Relaxed structures from a DFT study of Zn on Si's site next to interstitial C in Si (Fd-3m)

They can include metastable forms, forms that only their symmetry keeps from distorting, and reference structures, such as a clean host or a free molecule. Many lattices were held, and may come from another functional. Learned potentials proposed many of the starting structures, and made any amorphous part.

A supercell with the defect (1 C, 215 Si and 1 Zn atoms, charge -1, net moment 1 μB), relaxed in HSE06:
217
Lattice="16.3327 0 0 0 0 16.3327 0 -16.3327 0" pbc="T T T"
Si 0.677 -15.657 0.674
Si 6.129 -15.651 0.688
Si 11.577 -15.656 0.671
Si 3.389 -12.93 0.67
Si 8.851 -12.93 0.677
Si 14.293 -12.94 0.665
Si 0.672 -10.227 0.662
Si 6.123 -10.21 0.68
Si 11.569 -10.211 0.677
Si 3.395 -7.491 0.685
Si 8.847 -7.488 0.682
Si 14.291 -7.495 0.69
Si 0.679 -4.768 0.684
Si 6.116 -4.769 0.69
Si 11.576 -4.767 0.688
Si 3.4 -2.045 0.683
Si 8.836 -2.048 0.709
Si 14.292 -2.043 0.68
Si 4.754 -14.289 2.034
Si 10.218 -14.289 2.031
Si 15.652 -14.293 2.038
Si 2.037 -11.568 2.036
Si 7.487 -11.569 2.038
Si 12.936 -11.57 2.03
Si 4.764 -8.847 2.042
Si 10.21 -8.847 2.042
Si 15.656 -8.847 2.041
Si 2.038 -6.126 2.047
Si 7.486 -6.125 2.045
Si 4.754 -3.405 2.05
Si 15.653 -3.402 2.046
Si 2.037 -0.681 2.042
Si 7.476 -0.681 2.042
Si 12.933 -0.68 2.041
Si 12.938 -6.124 2.053
Si 10.219 -3.404 2.052
Si 14.291 -15.651 3.404
Si 3.399 -15.649 3.401
Si 8.835 -15.646 3.375
Si 0.678 -12.927 3.4
Si 6.116 -12.925 3.393
Si 11.575 -12.926 3.395
Si 3.395 -10.203 3.398
Si 8.846 -10.206 3.401
Si 14.29 -10.199 3.393
Si 0.672 -7.468 3.422
Si 6.123 -7.485 3.405
Si 11.569 -7.483 3.405
Si 3.39 -4.764 3.413
Si 8.851 -4.764 3.406
Si 14.293 -4.754 3.419
Si 0.677 -2.038 3.411
Si 6.128 -2.043 3.397
Si 11.577 -2.039 3.412
Si 7.489 -14.282 4.744
Si 15.647 -11.554 4.749
Si 4.785 -0.673 4.744
Si 10.173 -0.679 4.728
Si 2.037 -14.289 4.766
Si 12.927 -14.288 4.761
Si 4.757 -11.563 4.758
Si 10.215 -11.563 4.758
Si 2.037 -8.841 4.763
Si 7.487 -8.843 4.763
Si 12.937 -8.835 4.764
Si 4.759 -6.123 4.765
Si 10.214 -6.12 4.769
Si 15.662 -6.081 4.808
Si 2.035 -3.396 4.779
Si 7.485 -3.405 4.762
Si 12.946 -3.386 4.789
Si 15.648 -0.677 4.774
Si 0.681 -15.651 6.13
Si 6.143 -15.645 6.108
Si 11.509 -15.644 6.073
Si 3.406 -12.928 6.123
Si 8.839 -12.917 6.112
Si 14.298 -12.915 6.109
Si 0.679 -10.205 6.122
Si 6.115 -10.198 6.12
Si 11.575 -10.201 6.121
Si 3.389 -7.475 6.125
Si 8.851 -7.483 6.125
Si 14.293 -7.47 6.134
Si 6.127 -4.767 6.122
Si 11.574 -4.755 6.133
Si 3.442 -2.041 6.091
Si 8.844 -2.042 6.12
Si 0.66 -4.683 6.206
Si 14.291 -2.013 6.166
Si 2.126 -0.652 7.433
Si 12.846 -0.649 7.43
Si 4.801 -14.275 7.469
Si 10.19 -14.279 7.473
Si 15.641 -14.274 7.468
Si 2.037 -11.572 7.484
Si 12.927 -11.567 7.482
Si 7.489 -11.549 7.476
Si 4.753 -8.839 7.484
Si 10.218 -8.836 7.484
Si 15.652 -8.843 7.488
Si 2.035 -6.111 7.493
Si 7.485 -6.127 7.484
Si 12.945 -6.099 7.502
Si 4.773 -3.405 7.484
Si 10.204 -3.399 7.49
Si 7.487 -0.68 7.481
Si 15.682 -3.257 7.631
Si 14.099 -15.51 8.704
Si 3.452 -15.629 8.823
Si 8.844 -15.648 8.843
Si 0.681 -12.936 8.846
Si 6.143 -12.914 8.84
Si 11.508 -12.878 8.839
Si 3.399 -10.206 8.844
Si 8.835 -10.18 8.841
Si 14.291 -10.21 8.846
Si 6.129 -7.493 8.845
Si 3.444 -4.801 8.847
Si 8.844 -4.769 8.846
Si 6.13 -2.042 8.847
Si 0.677 -7.479 8.852
Si 11.577 -7.476 8.85
Si 14.293 -4.723 8.875
Si 11.563 -2.038 8.851
Si 0.925 -1.924 8.97
Si 7.487 -14.286 10.207
Si 2.127 -14.238 10.178
Si 12.845 -14.236 10.176
Si 15.649 -11.579 10.204
Si 4.786 -11.549 10.2
Si 10.172 -11.533 10.206
Si 2.037 -8.848 10.208
Si 7.476 -8.847 10.208
Si 12.933 -8.846 10.208
Si 10.173 -6.159 10.21
Si 4.787 -6.146 10.216
Si 15.649 -6.115 10.212
Si 2.13 -3.459 10.237
Si 12.849 -3.456 10.239
Si 7.487 -3.408 10.209
C 0.566 -0.684 10.216
Si 4.772 -0.68 10.208
Si 10.199 -0.681 10.208
Zn 14.963 -0.676 10.206
Si 0.927 -15.77 11.455
Si 14.291 -12.972 11.54
Si 6.13 -15.652 11.569
Si 11.562 -15.656 11.565
Si 3.443 -12.896 11.568
Si 8.844 -12.925 11.57
Si 0.677 -10.216 11.565
Si 6.128 -10.202 11.57
Si 11.577 -10.217 11.566
Si 3.399 -7.489 11.572
Si 8.836 -7.514 11.575
Si 14.292 -7.485 11.571
Si 0.683 -4.76 11.571
Si 6.144 -4.781 11.577
Si 11.511 -4.813 11.576
Si 3.453 -2.065 11.592
Si 8.843 -2.045 11.573
Si 14.106 -2.181 11.708
Si 15.681 -14.437 12.785
Si 4.773 -14.289 12.932
Si 10.204 -14.295 12.927
Si 2.035 -11.584 12.923
Si 7.485 -11.567 12.932
Si 12.946 -11.595 12.914
Si 4.754 -8.856 12.932
Si 10.219 -8.858 12.932
Si 15.653 -8.851 12.929
Si 2.039 -6.124 12.934
Si 7.491 -6.145 12.94
Si 12.927 -6.127 12.933
Si 4.802 -3.419 12.947
Si 10.191 -3.415 12.942
Si 15.643 -3.42 12.948
Si 7.487 -0.682 12.935
Si 2.131 -0.711 12.987
Si 12.849 -0.712 12.984
Si 0.66 -13.012 14.21
Si 3.445 -15.653 14.329
Si 8.843 -15.651 14.297
Si 14.292 -15.681 14.251
Si 6.127 -12.928 14.294
Si 11.574 -12.938 14.283
Si 3.39 -10.219 14.292
Si 8.851 -10.211 14.291
Si 14.293 -10.224 14.281
Si 0.679 -7.49 14.294
Si 6.116 -7.495 14.296
Si 11.576 -7.493 14.294
Si 3.407 -4.765 14.293
Si 8.841 -4.777 14.304
Si 14.299 -4.779 14.306
Si 0.684 -2.043 14.287
Si 6.144 -2.049 14.309
Si 11.51 -2.049 14.341
Si 2.035 -14.299 15.638
Si 12.946 -14.307 15.627
Si 10.214 -11.574 15.647
Si 15.662 -11.613 15.608
Si 15.649 -0.685 15.642
Si 7.485 -14.289 15.655
Si 4.76 -11.571 15.651
Si 2.038 -8.853 15.653
Si 7.487 -8.851 15.652
Si 12.938 -8.858 15.651
Si 4.758 -6.131 15.658
Si 10.216 -6.131 15.658
Si 15.648 -6.139 15.667
Si 2.039 -3.406 15.651
Si 7.491 -3.413 15.672
Si 12.927 -3.406 15.654
Si 4.787 -0.689 15.674
Si 10.173 -0.683 15.687
